Relaxed structures from a DFT study of interstitial H in amorphous InGaZnO4 of low density (5.53 g/cm³)

They can include metastable forms and reference structures, such as a clean host or a free molecule. Learned potentials proposed many of the starting structures, and made any amorphous part.

A periodic cell (Ga24HIn24O96Zn24, charge +1), relaxed in HSE06:
169
Lattice="13.0894 0 0 0 13.0894 0 0 0 13.0894" pbc="T T T"
In 1.095 0.279 0.002
Ga 4.007 0.803 0.022
Ga 9.509 2.482 0.099
O 8.052 9.478 0.132
Zn 3.653 4.105 0.211
O 9.65 4.312 0.345
O 9.795 6.912 0.257
In 9.726 10.779 0.275
O 11.588 11.978 0.278
O 4.74 2.434 0.454
In 12.989 10.314 0.527
O 1.811 3.578 0.667
Zn 11.497 7.604 0.824
O 4.261 10.469 0.812
O 13.038 6.227 0.971
O 5.318 7.967 1.038
Zn 5.787 11.679 0.974
Ga 6.43 2.117 1.124
O 2.926 0.06 1.335
O 1.458 8.946 1.303
Zn 2.567 11.049 1.34
O 10.347 1.799 1.544
Zn 7.216 8.563 1.526
O 11.247 9.469 1.512
O 0.095 1.162 1.563
O 6.23 0.403 1.912
O 9.282 12.031 1.904
O 4.19 5.236 1.96
In 9.293 5.72 1.97
O 0.812 11.485 2.045
Ga 1.094 2.623 2.077
Ga 5.559 6.451 2.089
O 7.407 6.613 2.097
In 11.228 13.068 2.138
O 6.564 10.429 2.32
Zn 4.696 9.347 2.419
O 6.128 3.146 2.701
O 12.761 3.691 2.682
Ga 11.1 2.857 2.858
Zn 4.1 3.475 2.924
O 10.995 6.812 2.933
In 12.912 5.737 3.003
Ga 8.066 11.266 2.998
O 2.527 2.336 3.186
Zn 1.618 8.678 3.212
Zn 2.739 0.415 3.304
O 9.919 4.19 3.286
O 3.126 9.882 3.373
In 11.135 9.716 3.56
Ga 5.867 0.209 3.673
O 1.495 6.788 3.694
O 4.882 7.387 3.664
O 9.04 9.892 3.687
O 11.661 11.733 3.716
Zn 3.29 6.173 3.815
Ga 0.381 11.46 3.789
O 11.276 1.377 3.956
O 4.285 12.666 4.214
O 0.238 9.658 4.4
O 7.348 12.337 4.359
Ga 6.61 3.196 4.461
O 3.715 4.4 4.66
O 1.653 12.375 4.687
Ga 10.931 6.767 4.832
O 8.254 2.496 4.915
O 5.855 1.562 5.033
O 7.478 7.76 4.952
O 12.435 5.758 5.118
In 3.516 10.879 5.105
Ga 5.694 8.139 5.16
Ga 8.789 8.973 5.241
O 10.624 8.531 5.261
In 9.547 3.979 5.378
O 6.412 4.732 5.401
O 9.45 5.973 5.489
O 5.386 9.914 5.479
In 8.065 0.631 5.726
Ga 11.371 1.3 5.784
Zn 1.169 6.406 5.846
Zn 2.612 3.411 5.96
Ga 4.653 5.321 6.052
O 3.105 6.586 6.085
O 11.152 3.114 6.177
Ga 0.649 9.634 6.296
O 2.732 1.604 6.385
In 7.583 6.219 6.449
Zn 6.721 10.956 6.373
In 4.589 0.795 6.546
O 2.465 9.707 6.527
O 9.887 0.472 6.557
O 5.559 6.929 6.618
O 8.264 9.921 6.678
In 1.416 13.039 6.698
O 12.837 1.134 6.82
O 0.224 7.921 6.795
O 3.525 12.124 6.9
O 1.288 4.541 6.983
O 12.977 11.162 6.996
O 6.634 12.831 7.047
In 12.436 4.101 7.358
O 4.245 4.199 7.425
O 8.606 4.389 7.483
Zn 3.813 7.548 7.617
H 8.098 3.682 7.894
O 11.456 5.818 8.091
O 8.411 7.122 8.093
Ga 12.089 7.549 8.053
Zn 8.872 9.014 8.286
In 3.346 10.655 8.348
In 11.441 11.175 8.403
Zn 9.518 0.355 8.517
Zn 2.588 4.671 8.491
O 10.944 8.937 8.52
O 4.694 9.089 8.457
O 5.014 1.342 8.629
O 9.373 11.388 8.687
O 1.408 0.149 8.864
Ga 6.577 0.37 8.858
Zn 12.81 1.202 8.903
In 9.545 5.712 9
Zn 4.962 3.369 9.057
O 11.254 0.117 9.249
O 8.033 1.426 9.194
O 12.226 3.049 9.181
O 2.808 6.563 9.196
O 1.722 10.02 9.402
O 3.085 3.206 9.671
O 13.032 7.519 9.707
In 3.013 1.162 9.805
Zn 1.813 8.213 9.845
Ga 5.794 8.719 9.888
O 6.559 11.992 9.925
O 7.638 9.082 9.98
O 3.618 12.103 9.955
O 6.462 3.975 10.104
O 12.212 10.881 10.344
O 5.342 6.997 10.356
O 9.518 4.148 10.482
In 8.397 11.046 10.469
In 1.09 11.694 10.474
Zn 12.977 5.882 10.63
Zn 7.898 2.78 10.66
Ga 11.216 3.26 10.687
O 10.182 6.835 10.708
In 11.595 8.863 10.652
Ga 3.451 6.377 10.976
Ga 5.056 11.675 11.004
Ga 6.159 5.498 11.1
O 5.264 9.874 11.229
O 0.069 0.401 11.266
In 11.177 12.905 11.395
O 9.907 9.665 11.456
O 12.07 4.585 11.646
O 10.493 1.912 11.697
O 1.583 5.821 11.684
O 2.921 8.048 11.689
O 7.755 6.106 11.76
In 8.573 8.068 11.773
O 2.718 1.024 11.853
O 4.485 5.191 11.941
O 9.24 12.264 11.859
Ga 9.615 5.493 12.008
O 12.645 8.522 12.41
O 1.412 11.327 12.515
O 5.315 12.73 12.474
Zn 4.348 8.974 12.681
O 7.696 2.314 12.868
Zn 0.457 4.593 12.937
In 1.329 7.488 13

A periodic cell (Ga24HIn24O96Zn24, charge -1), relaxed in r2SCAN:
169
Lattice="13.0894 0 0 0 13.0894 0 0 0 13.0894" pbc="T T T"
Ga 9.385 2.3 0.023
In 1.164 0.203 0.101
O 7.614 1.935 0.124
Ga 4.134 0.759 0.204
O 9.411 4.158 0.204
O 6.459 4.884 0.151
O 9.853 6.745 0.276
O 8.094 9.347 0.285
O 11.624 11.931 0.309
O 1.547 3.277 0.359
In 9.752 10.717 0.368
O 4.616 2.51 0.479
Ga 6.343 3.093 0.511
In 13.038 10.24 0.535
Zn 11.493 7.554 0.91
O 5.386 7.802 0.92
O 12.948 6.123 1.042
O 4.272 10.249 0.974
Zn 5.758 11.483 1.19
Ga 5.713 6.07 1.446
O 1.454 8.793 1.365
O 2.981 13.079 1.435
O 10.404 1.786 1.47
O 11.245 9.434 1.474
Zn 2.627 10.951 1.539
O 0.093 1.003 1.678
Zn 7.201 8.489 1.727
In 9.088 5.488 1.822
Ga 1.006 2.564 1.99
O 9.249 12.006 1.973
O 4.208 5.32 2.13
O 0.835 11.412 2.05
O 7.383 6.554 2.215
In 11.211 13.025 2.179
Zn 4.608 9.039 2.513
O 6.617 10.305 2.474
H 6.139 2.109 2.624
O 6.108 3.095 2.688
Zn 3.889 3.553 2.749
O 12.746 3.66 2.672
Ga 11.048 2.853 2.83
O 2.468 2.328 3.084
In 12.931 5.708 3.104
Ga 8.146 11.161 3.134
O 11.357 7.189 3.193
O 10.012 4.304 3.273
Zn 1.64 8.576 3.282
Zn 2.743 0.431 3.41
O 3.039 9.936 3.393
Ga 5.817 13.086 3.453
In 11.23 9.462 3.584
O 9.116 9.71 3.68
O 11.639 11.591 3.701
Zn 3.465 6.189 3.769
O 1.565 6.689 3.79
O 4.77 7.64 3.83
Ga 0.364 11.411 3.79
O 11.227 1.372 3.939
O 0.292 9.61 4.442
O 4.281 12.694 4.436
O 7.335 12.226 4.463
Ga 6.504 3.235 4.573
O 3.725 4.332 4.708
O 1.619 12.367 4.685
O 8.228 2.583 4.833
O 5.878 1.562 5.049
Ga 11.014 6.776 5.014
O 7.442 7.823 5.109
In 3.495 10.837 5.17
O 12.439 5.601 5.263
Ga 5.657 8.18 5.316
Ga 8.848 8.943 5.338
O 6.355 4.79 5.439
O 9.407 6.037 5.392
In 9.452 4.042 5.523
O 10.673 8.528 5.516
In 7.913 0.733 5.745
O 5.329 9.942 5.702
Ga 11.285 1.276 5.767
Zn 1.222 6.33 5.877
Zn 2.632 3.401 6.04
Ga 4.609 5.307 6.136
O 3.109 6.547 6.173
Zn 6.784 11.037 6.218
O 11.051 3.068 6.255
Ga 0.703 9.581 6.321
O 2.675 1.572 6.397
O 9.803 0.39 6.456
In 4.537 0.712 6.462
In 7.584 6.243 6.561
O 2.519 9.583 6.604
O 8.363 10.108 6.627
O 0.241 7.867 6.748
In 1.369 12.982 6.723
O 12.756 1.05 6.801
O 5.544 6.912 6.757
O 13.06 11.128 7.036
O 3.402 12.089 7.007
O 1.302 4.499 7.085
O 6.48 12.81 7.053
In 12.39 4.177 7.298
O 4.158 4.159 7.523
O 8.51 4.524 7.576
Zn 3.782 7.566 7.653
O 11.423 5.903 8.013
Ga 12.106 7.609 8.037
O 8.501 7.37 8.056
Zn 8.899 9.251 8.286
Zn 9.527 0.272 8.413
In 3.38 10.592 8.424
In 11.497 11.181 8.434
O 11.006 9.026 8.538
Zn 2.519 4.658 8.634
O 4.68 8.996 8.638
O 4.926 1.357 8.674
O 8.012 1.444 8.693
Ga 6.515 0.397 8.828
Zn 12.798 1.23 8.844
O 9.388 11.338 8.783
O 1.373 0.142 8.904
In 9.531 5.901 9.006
Zn 8.027 3.351 9.14
O 11.25 0.126 9.247
O 12.297 3.07 9.172
Zn 4.89 3.393 9.163
O 2.866 6.55 9.231
O 1.735 9.969 9.472
O 13.058 7.56 9.666
In 3.035 1.074 9.81
O 2.993 3.173 9.915
Zn 1.807 8.143 9.928
Ga 5.844 8.683 10.029
O 6.445 3.967 10.081
O 7.651 9.126 10.064
O 3.617 12.065 10.084
O 6.568 12.129 10.051
O 9.587 4.132 10.217
O 12.216 10.926 10.42
In 1.13 11.665 10.53
Ga 11.151 3.165 10.593
In 8.38 11.068 10.583
Zn 12.598 6.013 10.725
O 10.546 6.811 10.714
O 5.464 6.991 10.708
In 11.626 8.88 10.676
Ga 3.625 6.385 10.938
Ga 5.09 11.686 11.13
Ga 6.274 5.337 11.34
O 8.055 6.101 11.292
O 5.282 9.885 11.332
O 0.162 0.38 11.357
In 11.233 12.867 11.438
O 9.912 9.624 11.522
O 10.485 1.825 11.654
O 11.742 4.552 11.722
O 4.275 4.888 11.683
O 1.248 5.755 11.654
O 2.918 7.928 11.74
O 2.899 1.155 11.946
Ga 9.823 5.367 11.918
In 8.614 8.017 11.864
O 9.273 12.245 11.965
Zn 3.098 3.352 12.138
O 12.678 8.466 12.426
O 1.51 11.269 12.558
Zn 4.354 8.874 12.712
O 5.353 12.582 12.722
Zn 0.237 4.539 12.924
In 1.308 7.331 13.04

A periodic cell (Ga24HIn24O96Zn24, charge -1), relaxed in HSE06:
169
Lattice="13.0894 0 0 0 13.0894 0 0 0 13.0894" pbc="T T T"
Ga 9.384 2.293 0.029
In 1.159 0.2 0.086
O 7.618 1.93 0.148
O 6.435 4.869 0.145
Ga 4.12 0.74 0.184
O 9.39 4.147 0.189
O 1.545 3.289 0.342
O 9.869 6.721 0.28
O 8.133 9.316 0.283
O 11.609 11.927 0.306
O 4.622 2.486 0.41
In 9.751 10.712 0.358
Ga 6.332 3.079 0.485
In 13.026 10.25 0.547
Zn 11.488 7.554 0.94
O 5.391 7.793 0.932
O 4.266 10.248 0.982
O 12.968 6.139 1.059
Zn 5.748 11.487 1.186
Ga 5.712 6.059 1.449
O 1.439 8.805 1.362
O 2.978 13.074 1.428
O 10.411 1.785 1.47
O 11.242 9.443 1.484
Zn 2.618 10.951 1.541
O 0.095 1.012 1.645
Zn 7.203 8.471 1.707
In 9.082 5.463 1.801
Ga 1.006 2.57 1.966
O 9.249 11.996 1.958
O 4.213 5.322 2.148
O 0.826 11.414 2.056
O 7.391 6.524 2.198
In 11.204 13.025 2.166
Zn 4.613 9.053 2.526
O 6.628 10.295 2.455
H 6.115 2.108 2.619
O 6.073 3.083 2.7
O 12.753 3.673 2.655
Ga 11.063 2.857 2.822
Zn 3.878 3.572 2.809
O 2.458 2.329 3.065
In 12.949 5.716 3.109
Ga 8.142 11.161 3.119
O 11.377 7.196 3.187
O 10.004 4.293 3.253
Zn 1.622 8.597 3.281
Zn 2.731 0.433 3.406
O 3.035 9.945 3.405
Ga 5.803 13.073 3.462
In 11.22 9.479 3.584
O 9.119 9.732 3.697
O 11.635 11.601 3.685
Zn 3.468 6.209 3.779
O 1.57 6.705 3.793
O 4.777 7.652 3.842
Ga 0.355 11.423 3.792
O 11.243 1.379 3.931
O 0.274 9.629 4.445
O 4.27 12.693 4.449
O 7.339 12.224 4.454
Ga 6.5 3.225 4.576
O 3.71 4.341 4.734
O 1.599 12.381 4.693
O 8.222 2.587 4.839
Ga 11.015 6.773 4.993
O 5.882 1.553 5.057
O 7.453 7.807 5.114
In 3.499 10.834 5.178
O 12.45 5.62 5.251
Ga 5.672 8.175 5.322
Ga 8.847 8.94 5.333
O 9.424 6.016 5.397
In 9.463 4.028 5.515
O 6.347 4.77 5.457
O 10.666 8.521 5.493
In 7.914 0.727 5.717
O 5.332 9.937 5.697
Ga 11.299 1.288 5.757
Zn 1.228 6.352 5.885
Zn 2.632 3.406 6.086
Ga 4.608 5.306 6.149
O 11.084 3.088 6.225
O 3.12 6.552 6.192
Zn 6.786 11.036 6.224
Ga 0.688 9.601 6.321
O 9.797 0.434 6.441
O 2.692 1.568 6.405
In 4.542 0.699 6.463
In 7.596 6.225 6.553
O 2.498 9.621 6.603
O 8.345 10.075 6.636
In 1.378 12.992 6.725
O 12.759 1.041 6.798
O 5.561 6.903 6.756
O 0.239 7.888 6.758
O 3.405 12.089 7.01
O 6.496 12.82 7.045
O 1.291 4.501 7.116
O 13.042 11.133 7.05
In 12.391 4.175 7.316
O 4.151 4.173 7.542
O 8.53 4.512 7.563
Zn 3.815 7.542 7.685
O 11.45 5.903 8.028
Ga 12.115 7.617 8.048
O 8.5 7.33 8.06
Zn 8.899 9.216 8.284
Zn 9.532 0.278 8.396
In 3.372 10.595 8.423
In 11.487 11.176 8.437
O 11.001 9.02 8.541
O 4.683 9.013 8.642
O 4.932 1.346 8.673
O 8.016 1.44 8.719
Zn 2.521 4.661 8.661
Ga 6.523 0.395 8.824
Zn 12.79 1.216 8.844
O 9.393 11.342 8.763
O 1.383 0.141 8.909
In 9.556 5.884 8.986
Zn 8.028 3.351 9.138
O 12.273 3.058 9.17
Zn 4.889 3.377 9.169
O 11.245 0.115 9.25
O 2.872 6.561 9.252
O 1.758 9.981 9.5
O 13.05 7.585 9.677
In 3.044 1.055 9.813
O 3.002 3.147 9.926
Zn 1.802 8.15 9.957
Ga 5.852 8.696 10.027
O 6.59 12.127 10.043
O 6.447 3.98 10.075
O 7.658 9.13 10.055
O 3.65 12.065 10.063
O 9.588 4.14 10.211
O 12.212 10.919 10.405
In 1.108 11.663 10.531
Ga 11.143 3.165 10.601
In 8.398 11.063 10.554
Zn 12.566 6.035 10.74
O 10.539 6.804 10.706
O 5.476 7.005 10.706
In 11.627 8.89 10.679
Ga 3.649 6.411 10.944
Ga 5.11 11.684 11.114
Ga 6.276 5.341 11.337
O 8.051 6.108 11.322
O 5.296 9.886 11.334
O 0.142 0.361 11.353
In 11.223 12.869 11.437
O 9.912 9.616 11.508
O 10.475 1.823 11.654
O 11.728 4.545 11.728
O 4.276 4.901 11.664
O 1.209 5.792 11.659
O 2.921 7.925 11.764
O 2.873 1.115 11.938
Ga 9.816 5.361 11.913
In 8.637 8.01 11.857
O 9.281 12.218 11.945
Zn 3.108 3.351 12.135
O 12.665 8.487 12.432
O 1.479 11.275 12.554
Zn 4.372 8.878 12.72
O 5.348 12.576 12.706
Zn 0.236 4.562 12.926
In 1.287 7.355 13.039

A periodic cell (Ga24HIn24O96Zn24, charge -1), relaxed in r2SCAN:
169
Lattice="13.0894 0 0 0 13.0894 0 0 0 13.0894" pbc="T T T"
Zn 0.251 4.463 -0.001
In 1.295 0.309 0.138
Zn 3.347 4.109 0.08
In 1.224 7.307 0.064
O 7.707 9.695 0.149
O 9.625 4.276 0.26
O 9.513 6.942 0.333
In 9.785 10.82 0.329
O 11.672 11.965 0.301
Ga 4.302 0.757 0.429
Zn 6.145 11.11 0.538
In 13.04 10.252 0.567
O 1.584 3.327 0.737
O 5.162 7.83 0.741
O 4.347 10.398 0.768
O 4.588 2.666 0.874
Zn 11.249 7.521 0.974
O 12.786 6.096 1.054
Ga 6.453 2.398 1.245
Zn 7.152 8.304 1.382
O 1.522 8.813 1.357
O 10.349 1.8 1.479
O 11.168 9.469 1.488
Zn 2.688 11.059 1.453
O 2.993 0.024 1.56
O 0.091 0.968 1.726
O 3.858 5.202 1.834
Ga 5.27 6.336 1.822
H 6.911 11.739 1.802
O 5.852 0.743 1.858
In 8.559 4.986 1.946
O 7.118 6.413 1.904
O 9.353 11.963 1.982
O 0.884 11.331 2.115
Ga 0.875 2.537 2.246
Zn 4.56 9.136 2.247
In 11.239 13.015 2.196
O 6.912 3.569 2.629
Zn 3.785 3.438 2.751
O 12.584 3.653 2.817
Ga 10.9 2.822 2.922
O 6.535 9.496 2.875
Ga 7.961 11.147 2.929
In 12.782 5.731 3.132
O 11.278 7.268 3.247
Zn 1.613 8.586 3.264
O 3.13 9.827 3.339
O 2.299 2.334 3.404
O 9.786 4.187 3.415
Zn 2.687 0.433 3.504
O 4.863 7.296 3.466
Ga 5.799 0.259 3.576
In 11.128 9.522 3.594
O 1.447 6.694 3.752
O 9.062 9.979 3.828
Ga 0.389 11.339 3.84
O 11.686 11.583 3.756
O 11.154 1.29 3.94
Zn 3.29 6.133 3.883
O 7.293 12.418 4.164
Ga 6.071 8.44 4.335
O 4.305 12.634 4.308
Ga 6.634 3.222 4.457
O 0.347 9.558 4.524
O 3.863 4.34 4.551
O 5.569 1.742 4.745
O 1.674 12.253 4.743
Ga 10.891 6.82 5.053
O 7.569 7.79 5.075
In 3.527 10.841 5.076
O 8.136 2.335 5.168
O 12.365 5.691 5.295
O 6.5 4.739 5.446
Ga 8.801 9.105 5.412
O 10.6 8.599 5.546
O 5.237 9.599 5.54
O 9.402 5.955 5.559
In 9.305 3.941 5.685
In 8.099 0.339 5.759
Ga 11.325 1.222 5.76
Zn 2.674 3.323 5.755
Zn 1.245 6.347 5.872
O 3.207 6.595 5.91
O 11.053 3.027 6.144
Ga 4.724 5.303 6.107
O 2.707 1.521 6.272
In 4.593 0.762 6.441
Ga 0.789 9.539 6.376
O 9.964 0.21 6.528
In 7.547 6.303 6.622
O 2.646 9.547 6.59
Zn 4.202 8.131 6.675
O 12.822 1.041 6.752
O 1.319 4.476 6.823
O 8.171 10.113 6.771
In 1.438 12.975 6.758
O 0.402 7.843 6.932
Zn 6.342 10.522 6.924
O 3.51 12.066 6.915
O 5.559 6.744 6.97
O 6.486 12.698 6.978
In 12.392 4.191 7.131
O 0.088 11.08 7.121
O 4.115 4.036 7.291
O 8.582 4.498 7.692
O 11.515 5.875 8.046
O 8.532 7.384 8.11
Ga 12.238 7.542 8.192
Zn 9.001 9.237 8.337
O 5.147 9.527 8.261
Zn 2.526 4.539 8.391
In 3.403 10.686 8.431
Zn 9.637 0.229 8.484
O 4.998 1.328 8.573
O 11.101 8.951 8.637
In 11.635 11.1 8.556
Ga 6.574 0.386 8.743
Zn 12.812 1.264 8.778
O 8.111 1.386 8.761
O 9.505 11.257 8.813
O 1.389 0.183 8.921
Zn 4.885 3.318 8.945
O 12.19 3.072 9.004
In 9.639 5.898 8.968
Zn 8.073 3.316 9.181
O 11.361 0.064 9.295
O 1.804 9.977 9.445
O 2.315 6.138 9.549
O 3.042 3.18 9.708
O 6.404 4.09 9.79
Ga 5.803 8.77 9.845
O 13.043 7.425 9.894
Zn 1.761 8.168 9.896
O 6.581 12.082 9.934
In 2.963 1.175 10.018
O 3.555 12.158 10.037
O 7.613 9.172 10.097
O 5.196 7.075 10.295
O 9.607 4.272 10.404
Zn 0.575 5.604 10.506
O 12.304 10.813 10.536
Ga 11.272 3.355 10.583
In 8.411 11.132 10.576
In 1.18 11.661 10.593
O 10.123 6.949 10.789
In 11.556 8.732 10.817
Ga 6.107 5.507 10.909
Ga 5.055 11.771 11.014
Ga 3.412 6.283 11.09
O 5.072 9.922 11.113
O 0.274 0.41 11.394
O 12.366 4.558 11.439
In 11.328 12.97 11.478
O 7.657 6.139 11.64
O 9.867 9.68 11.612
O 10.636 1.969 11.651
O 2.745 7.97 11.655
In 8.46 8.132 11.831
O 4.559 5.095 11.895
O 9.33 12.359 11.909
Ga 9.472 5.554 12.005
O 3.031 1.046 12.123
O 1.844 5.556 12.185
Zn 4.133 8.979 12.542
O 12.615 8.437 12.563
O 1.551 11.293 12.631
O 5.43 12.629 12.564
O 7.661 2.334 13.028
Ga 9.47 2.402 13.058

A periodic cell (Ga24HIn24O96Zn24, charge -1), relaxed in HSE06:
169
Lattice="13.0894 0 0 0 13.0894 0 0 0 13.0894" pbc="T T T"
In 1.3 0.261 0.1
Zn 3.516 3.949 0.068
In 1.187 7.364 0.057
O 7.71 9.663 0.178
Ga 4.324 0.676 0.319
O 9.6 4.311 0.269
O 9.512 7.01 0.272
In 9.781 10.839 0.311
O 11.668 11.972 0.284
O 4.775 2.495 0.437
Zn 6.168 11.025 0.533
In 13.007 10.266 0.577
O 1.661 3.346 0.706
O 5.13 7.744 0.795
O 4.348 10.347 0.754
Zn 11.229 7.528 0.992
O 12.807 6.119 1.076
Ga 6.465 2.308 1.185
Zn 7.182 8.248 1.432
O 1.472 8.84 1.365
Zn 2.675 11.013 1.385
O 10.452 1.845 1.476
O 11.137 9.5 1.49
O 3.016 13.067 1.487
O 0.128 0.977 1.667
O 4.045 4.975 1.781
O 5.825 0.72 1.886
Ga 5.297 6.266 1.884
O 7.147 6.34 1.923
H 6.848 11.639 1.908
O 9.385 12.056 1.923
In 8.5 4.843 1.978
O 0.889 11.344 2.104
Ga 0.916 2.539 2.179
Zn 4.56 9.108 2.243
In 11.286 13.049 2.163
O 6.898 3.475 2.622
O 12.655 3.675 2.801
Ga 10.98 2.84 2.934
O 6.459 9.385 2.871
Ga 8.052 11.304 2.93
Zn 3.619 3.592 2.986
In 12.809 5.754 3.14
O 11.301 7.286 3.225
O 2.316 2.277 3.347
Zn 1.568 8.616 3.266
Zn 2.721 0.378 3.417
O 9.802 4.145 3.419
O 3.137 9.778 3.358
O 4.869 7.175 3.53
Ga 5.804 0.274 3.599
In 11.113 9.552 3.581
O 11.686 11.602 3.709
O 1.441 6.73 3.799
O 9.038 10.033 3.791
Ga 0.386 11.361 3.825
O 11.237 1.304 3.934
Zn 3.267 6.297 4.125
O 7.346 12.509 4.178
O 4.317 12.622 4.311
Ga 6.037 8.399 4.352
Ga 6.638 3.212 4.467
O 0.314 9.594 4.521
O 3.713 4.439 4.718
O 1.674 12.265 4.726
O 5.564 1.746 4.78
Ga 10.875 6.833 5.013
O 7.568 7.793 5.058
In 3.521 10.834 5.061
O 8.137 2.37 5.197
O 12.349 5.713 5.29
O 6.444 4.726 5.447
Ga 8.767 9.133 5.362
O 9.395 5.943 5.506
O 10.559 8.612 5.482
O 5.219 9.584 5.545
In 9.344 3.941 5.684
In 8.092 0.398 5.806
Ga 11.354 1.234 5.754
Zn 2.643 3.365 5.985
Zn 1.19 6.373 5.958
O 11.088 3.041 6.133
O 3.16 6.658 6.092
Ga 4.715 5.322 6.199
O 2.71 1.534 6.323
In 4.584 0.755 6.444
Ga 0.761 9.576 6.37
O 9.97 0.253 6.508
In 7.562 6.292 6.579
O 2.608 9.596 6.583
In 1.439 12.982 6.739
O 12.833 1.042 6.762
Zn 4.221 8.172 6.759
O 8.154 10.095 6.753
O 1.272 4.521 6.938
O 0.337 7.896 6.932
Zn 6.332 10.527 6.908
O 3.505 12.074 6.889
O 5.596 6.765 6.952
O 6.485 12.707 6.97
O 0.05 11.103 7.114
In 12.362 4.198 7.189
O 4.099 4.081 7.391
O 8.606 4.497 7.673
O 11.5 5.891 8.067
O 8.522 7.354 8.079
Ga 12.199 7.569 8.2
Zn 8.985 9.211 8.307
O 5.118 9.527 8.258
In 3.384 10.71 8.407
Zn 9.649 0.249 8.466
Zn 2.513 4.56 8.503
In 11.61 11.103 8.544
O 5.009 1.325 8.559
O 11.057 8.963 8.63
Ga 6.578 0.385 8.735
O 8.106 1.394 8.724
Zn 12.816 1.246 8.789
O 9.5 11.284 8.767
O 1.399 0.145 8.912
O 12.175 3.06 9.016
Zn 4.877 3.293 9.014
In 9.62 5.902 8.972
Zn 8.069 3.329 9.171
O 11.357 0.061 9.297
O 1.81 10.001 9.441
O 2.288 6.176 9.576
O 3.031 3.125 9.736
O 6.409 4.102 9.797
Ga 5.816 8.761 9.823
O 13.02 7.48 9.888
Zn 1.756 8.198 9.918
O 6.62 12.08 9.913
In 2.973 1.121 9.982
O 3.635 12.139 9.98
O 7.627 9.178 10.062
O 5.192 7.087 10.278
O 9.608 4.29 10.409
Zn 0.509 5.679 10.529
O 12.282 10.791 10.501
In 8.441 11.136 10.53
Ga 11.273 3.379 10.593
In 1.136 11.641 10.581
O 10.106 6.966 10.762
In 11.522 8.745 10.818
Ga 6.087 5.531 10.895
Ga 5.099 11.729 10.982
Ga 3.354 6.288 11.128
O 5.13 9.892 11.12
O 0.25 0.371 11.376
O 12.363 4.561 11.457
In 11.313 12.986 11.468
O 7.638 6.169 11.624
O 9.844 9.703 11.599
O 10.667 1.983 11.652
O 2.747 7.996 11.667
O 4.529 5.1 11.849
In 8.449 8.155 11.816
O 9.339 12.35 11.878
O 2.997 0.893 12.047
Ga 9.443 5.591 12.013
O 1.77 5.644 12.165
Zn 4.204 8.915 12.538
O 5.484 12.542 12.547
O 12.578 8.467 12.563
O 1.51 11.257 12.607
O 7.766 2.264 13.07
Ga 9.543 2.426 13.073
Zn 0.317 4.498 13.084
